Relaxed structures: In0.9375Al0.0625As0.9375Sb0.0625/In0.5625Al0.3125Ga0.125As0.875Sb0.125 on GaSb(001)

Each layer is strained to the substrate's lattice, and an alloy is one quasirandom cell.

Bulk In0.5625Al0.3125Ga0.125As0.875Sb0.125, strained in its (001) plane (5 Al, 14 As, 2 Ga, 9 In and 2 Sb atoms), relaxed in r2SCAN+rVV10:
32
Lattice="8.6394 0 0 0 8.6394 0 0 0 11.5729" pbc="T T T"
In 4.271 0.07 0.832
In 0.041 4.325 0.782
In 0.064 8.619 0.755
Ga 4.29 4.255 0.857
As 6.392 4.309 2.123
As 6.504 0.003 2.222
As 2.259 4.299 2.313
As 2.149 0.008 2.418
In 6.447 6.432 3.644
Al 2.186 2.185 3.699
In 6.463 2.203 3.674
Ga 2.198 6.444 3.688
As 0.103 2.29 5.032
As 0.084 6.362 5.017
As 4.227 2.176 5.147
As 4.244 6.469 5.131
In 8.613 0.01 6.385
Al 0.04 4.322 6.435
Al 4.365 8.635 6.409
Al 4.281 4.335 6.47
As 6.493 4.309 7.689
As 6.389 0.022 7.811
As 2.14 4.394 7.819
Sb 2.25 8.568 7.973
In 6.44 2.211 9.339
In 6.525 6.443 9.264
In 2.178 2.296 9.431
Al 2.073 6.328 9.352
As 0.074 6.451 10.772
As 8.619 2.17 10.851
Sb 4.231 6.363 10.874
As 4.32 2.286 10.96

A superlattice of the two layers (7 Al, 45 As, 4 Ga, 37 In and 3 Sb atoms), relaxed in r2SCAN:
96
Lattice="8.6394 0 0 0 8.6394 0 0 0 35.5543" pbc="T T T"
In 0.047 4.321 0.781
In 4.28 4.308 0.753
In 0.053 8.623 0.803
In 4.278 8.635 0.781
As 6.472 4.322 2.228
As 2.175 4.319 2.324
As 6.466 8.625 2.267
As 2.185 8.628 2.37
In 2.199 2.175 3.84
In 6.446 2.174 3.769
In 6.454 6.454 3.795
In 2.192 6.453 3.862
As 8.624 2.159 5.249
As 8.626 6.475 5.3
As 4.341 2.257 5.393
As 4.341 6.372 5.407
In 8.632 0.023 6.772
Al 4.33 4.311 6.813
In 8.633 4.292 6.777
In 4.33 8.638 6.816
As 2.247 4.295 8.201
As 6.396 4.295 8.214
As 2.142 0.021 8.293
As 6.501 0.021 8.306
In 2.094 6.455 9.733
In 6.549 6.454 9.735
In 2.175 2.182 9.82
In 6.468 2.182 9.822
As 8.638 2.173 11.335
As -0.001 6.468 11.331
As 4.324 2.164 11.365
Sb 4.324 6.481 11.373
In 8.631 0.004 12.871
In 8.631 4.318 12.875
In 4.33 0.096 12.977
In 4.33 4.229 12.978
As 2.142 0.021 14.433
As 2.133 4.305 14.419
As 6.498 0.022 14.475
As 6.508 4.303 14.458
In 2.176 6.473 15.92
In 2.145 2.173 15.956
In 6.493 2.175 16.016
In 6.461 6.47 15.975
As 0.025 6.494 17.442
As 0.029 2.153 17.499
As 4.288 2.252 17.505
As 4.291 6.401 17.504
Ga 4.269 4.328 18.895
In 4.277 0.007 18.952
In 0.062 4.339 18.954
In 0.054 8.627 18.991
As 6.361 4.324 20.218
As 6.473 0.008 20.4
As 2.291 4.329 20.442
As 2.18 0.002 20.578
Al 2.21 2.201 21.828
In 6.428 2.232 21.805
Ga 2.209 6.449 21.845
In 6.436 6.421 21.788
As 0.098 2.304 23.139
As 0.082 6.364 23.159
As 4.219 2.188 23.311
As 4.247 6.47 23.296
In 8.614 0.025 24.519
Al 4.365 0.001 24.563
Al 0.04 4.323 24.571
Al 4.279 4.34 24.63
As 6.495 4.308 25.834
As 6.392 0.028 25.96
As 2.135 4.394 25.967
Sb 2.248 8.571 26.127
In 6.519 6.441 27.409
In 6.436 2.218 27.491
Al 2.07 6.322 27.502
In 2.176 2.304 27.589
As 0.068 6.441 28.913
As 8.613 2.176 29.001
Sb 4.228 6.344 29.035
As 4.321 2.3 29.124
In 4.266 0.069 30.54
In 0.026 4.327 30.513
In 0.067 8.613 30.454
Ga 4.296 4.252 30.632
As 6.41 4.31 31.918
As 6.508 8.628 31.912
As 2.142 0.006 32.115
As 2.226 4.29 32.064
In 6.501 2.146 33.411
Al 2.155 2.155 33.43
Ga 2.176 6.46 33.407
In 6.465 6.474 33.408
As 4.225 2.141 34.794
As 0.11 2.152 34.832
As 0.104 6.471 34.8
As 4.216 6.481 34.813
